Relaxed structures: P63/mmc Be(0001) on Pbcn CaNb2O6(100)

14 cells of Be(0001) on 2 of CaNb2O6(100), with [5-4-10] along [010]; the film is strained by +0.5% and −4.1% in the plane and +0.0% along its normal. The learned potential PET-MAD placed the film on the substrate, for up to three pairs of terminations. DFT then relaxed up to 6 Å on each side of the interface, with the rest of the substrate held and the rest of the film rigid, and the same atoms of each slab alone.

The interface (Be84Ca12Nb24O72), relaxed in r2SCAN+rVV10:
192
Lattice="0 5.7365 0 -10.4126 0 0 0 0 48" pbc="T T F"
Ca -6.434 4.185 7.256
Ca -1.227 4.185 7.256
O -7.246 2.338 8.041
O -2.04 2.338 8.041
O -5.349 0.3 8.247
O -0.143 0.3 8.247
O -9.829 3.453 8.179
O -4.623 3.453 8.179
O -7.862 5.35 8.344
O -2.656 5.35 8.344
Nb -6.765 1.117 9.234
Nb -1.559 1.117 9.234
Nb -9.363 4.713 9.346
Nb -4.157 4.713 9.346
O -8.476 0.835 10.428
O -3.269 0.835 10.428
O -5.86 4.96 10.478
O -0.654 4.96 10.478
O -5.861 2.091 10.654
O -0.654 2.091 10.654
O -8.458 3.67 10.701
O -3.252 3.67 10.701
Nb -9.375 1.801 11.844
Nb -4.169 1.801 11.844
Nb -6.767 3.944 11.848
Nb -1.561 3.944 11.848
O -7.869 2.479 12.836
O -2.663 2.479 12.836
O -5.266 3.258 12.836
O -0.059 3.258 12.836
O -9.922 0.541 12.988
O -4.716 0.541 12.988
O -7.319 5.195 12.988
O -2.113 5.195 12.988
Ca -6.508 1.287 14.317
Ca -1.302 1.287 14.317
Ca -9.111 4.449 14.317
Ca -3.905 4.449 14.317
O -8.3 0.541 15.646
O -3.093 0.541 15.646
O -5.697 5.195 15.646
O -0.49 5.195 15.646
O -10.353 2.479 15.798
O -5.147 2.479 15.798
O -7.75 3.258 15.798
O -2.544 3.258 15.798
Nb -8.851 1.794 16.789
Nb -3.644 1.794 16.789
Nb -6.248 3.942 16.789
Nb -1.041 3.942 16.789
O -7.163 2.077 17.953
O -1.956 2.077 17.953
O -9.766 3.659 17.953
O -4.56 3.659 17.953
O -9.766 0.791 18.171
O -4.56 0.791 18.171
O -7.163 4.945 18.171
O -1.956 4.945 18.171
Nb -6.248 1.074 19.335
Nb -1.041 1.074 19.335
Nb -8.851 4.662 19.335
Nb -3.644 4.662 19.335
O -7.75 0.39 20.327
O -2.544 0.39 20.327
O -10.353 5.347 20.327
O -5.147 5.347 20.327
O -5.697 2.327 20.479
O -0.49 2.327 20.479
O -8.3 3.41 20.479
O -3.093 3.41 20.479
Ca -9.111 1.581 21.808
Ca -3.905 1.581 21.808
Ca -6.508 4.156 21.808
Ca -1.302 4.156 21.808
O -7.319 2.327 23.136
O -2.113 2.327 23.136
O -9.922 3.41 23.136
O -4.716 3.41 23.136
O -5.266 0.39 23.288
O -0.059 0.39 23.288
O -7.869 5.347 23.288
O -2.663 5.347 23.288
Nb -6.775 1.067 24.284
Nb -1.569 1.067 24.284
Nb -9.372 4.658 24.282
Nb -4.165 4.658 24.282
O -5.847 4.929 25.419
O -0.641 4.931 25.42
O -8.461 0.779 25.465
O -3.253 0.778 25.467
O -8.448 3.644 25.638
O -3.242 3.643 25.639
O -5.857 2.033 25.686
O -0.651 2.036 25.684
Nb -6.753 3.892 26.792
Nb -1.548 3.893 26.791
Nb -9.378 1.75 26.889
Nb -4.172 1.745 26.893
O -5.253 3.248 27.79
O -0.047 3.251 27.786
O -7.941 2.565 27.865
O -2.735 2.562 27.867
O -7.234 5.177 27.92
O -2.027 5.174 27.924
O -9.874 0.521 28.063
O -4.666 0.515 28.067
Ca -9.029 4.426 28.893
Ca -3.819 4.418 28.9
Be -5.254 0.112 31.699
Be -3.032 0.519 31.706
Be -0.796 0.931 31.654
Be -8.983 1.343 31.66
Be -6.749 1.75 31.653
Be -4.518 2.169 31.676
Be -2.288 2.571 31.673
Be -0.053 2.983 31.704
Be -6 3.797 31.703
Be -1.54 4.615 31.702
Be -7.493 5.433 31.719
Be -8.235 3.388 31.763
Be -3.772 4.207 31.823
Be -9.72 5.029 31.794
Be -1.816 0.176 33.567
Be -9.999 0.591 33.573
Be -7.769 0.997 33.561
Be -5.536 1.407 33.564
Be -3.304 1.818 33.564
Be -1.075 2.225 33.569
Be -9.256 2.636 33.584
Be -7.02 3.043 33.583
Be -4.794 3.453 33.599
Be -2.554 3.862 33.598
Be -0.331 4.272 33.592
Be -8.506 4.682 33.603
Be -6.277 5.094 33.575
Be -4.047 5.505 33.593
Be -5.268 0.129 35.403
Be -3.035 0.538 35.403
Be -0.805 0.948 35.398
Be -8.985 1.357 35.398
Be -6.755 1.767 35.398
Be -4.522 2.176 35.4
Be -2.292 2.586 35.401
Be -0.061 2.997 35.405
Be -8.242 3.406 35.41
Be -6.012 3.817 35.406
Be -3.78 4.227 35.416
Be -1.549 4.637 35.406
Be -9.73 5.046 35.412
Be -7.498 5.456 35.406
Be -1.817 0.179 37.219
Be -9.999 0.589 37.219
Be -7.767 0.998 37.219
Be -5.536 1.408 37.219
Be -3.305 1.818 37.219
Be -1.073 2.228 37.219
Be -9.255 2.637 37.219
Be -7.023 3.047 37.219
Be -4.792 3.457 37.219
Be -2.561 3.867 37.219
Be -0.33 4.276 37.219
Be -8.511 4.686 37.219
Be -6.28 5.096 37.219
Be -4.048 5.506 37.219
Be -5.262 0.137 39.005
Be -3.031 0.546 39.005
Be -0.8 0.956 39.005
Be -8.981 1.366 39.005
Be -6.75 1.776 39.005
Be -4.519 2.185 39.005
Be -2.287 2.595 39.005
Be -0.056 3.005 39.005
Be -8.237 3.415 39.005
Be -6.006 3.824 39.005
Be -3.775 4.234 39.005
Be -1.544 4.644 39.005
Be -9.725 5.053 39.005
Be -7.494 5.463 39.005
Be -1.811 0.182 40.839
Be -9.993 0.592 40.839
Be -7.761 1.001 40.839
Be -5.53 1.411 40.839
Be -3.299 1.821 40.839
Be -1.067 2.231 40.839
Be -9.249 2.64 40.839
Be -7.018 3.05 40.839
Be -4.786 3.46 40.839
Be -2.555 3.87 40.839
Be -0.324 4.279 40.839
Be -8.505 4.689 40.839
Be -6.274 5.099 40.839
Be -4.043 5.509 40.839

The strained slab of P63/mmc Be(0001) alone (Be84), relaxed in r2SCAN+rVV10:
84
Lattice="0 5.7365 0 -10.4126 0 0 0 0 22.4" pbc="T T F"
Be -5.261 0.102 6.58
Be -3.029 0.512 6.58
Be -0.798 0.921 6.58
Be -8.979 1.331 6.58
Be -6.748 1.741 6.58
Be -4.517 2.151 6.58
Be -2.286 2.561 6.58
Be -0.054 2.97 6.58
Be -8.236 3.38 6.58
Be -6.004 3.79 6.58
Be -3.773 4.199 6.58
Be -1.542 4.609 6.58
Be -9.723 5.019 6.58
Be -7.492 5.429 6.58
Be -1.817 0.166 8.449
Be -9.998 0.576 8.449
Be -7.767 0.986 8.449
Be -5.536 1.395 8.449
Be -3.305 1.805 8.449
Be -1.073 2.215 8.449
Be -9.255 2.625 8.449
Be -7.023 3.034 8.449
Be -4.792 3.444 8.449
Be -2.561 3.854 8.449
Be -0.33 4.264 8.449
Be -8.511 4.673 8.449
Be -6.28 5.083 8.449
Be -4.048 5.493 8.449
Be -5.267 0.113 10.274
Be -3.036 0.523 10.274
Be -0.804 0.933 10.274
Be -8.986 1.343 10.274
Be -6.755 1.752 10.274
Be -4.523 2.162 10.274
Be -2.292 2.572 10.274
Be -0.061 2.982 10.274
Be -8.242 3.391 10.274
Be -6.011 3.801 10.274
Be -3.78 4.211 10.274
Be -1.548 4.621 10.274
Be -9.729 5.03 10.274
Be -7.498 5.44 10.274
Be -1.817 0.162 12.088
Be -9.999 0.572 12.088
Be -7.767 0.981 12.088
Be -5.536 1.391 12.088
Be -3.305 1.801 12.088
Be -1.073 2.211 12.088
Be -9.255 2.62 12.088
Be -7.023 3.03 12.088
Be -4.792 3.44 12.088
Be -2.561 3.85 12.088
Be -0.33 4.259 12.088
Be -8.511 4.669 12.088
Be -6.28 5.079 12.088
Be -4.048 5.489 12.088
Be -5.262 0.12 13.873
Be -3.031 0.529 13.873
Be -0.8 0.939 13.873
Be -8.981 1.349 13.873
Be -6.75 1.758 13.873
Be -4.519 2.168 13.873
Be -2.287 2.578 13.873
Be -0.056 2.988 13.873
Be -8.237 3.398 13.873
Be -6.006 3.807 13.873
Be -3.775 4.217 13.873
Be -1.544 4.627 13.873
Be -9.725 5.037 13.873
Be -7.494 5.446 13.873
Be -1.811 0.165 15.708
Be -9.993 0.575 15.708
Be -7.761 0.984 15.708
Be -5.53 1.394 15.708
Be -3.299 1.804 15.708
Be -1.067 2.213 15.708
Be -9.249 2.623 15.708
Be -7.018 3.033 15.708
Be -4.786 3.443 15.708
Be -2.555 3.853 15.708
Be -0.324 4.262 15.708
Be -8.505 4.672 15.708
Be -6.274 5.082 15.708
Be -4.043 5.492 15.708
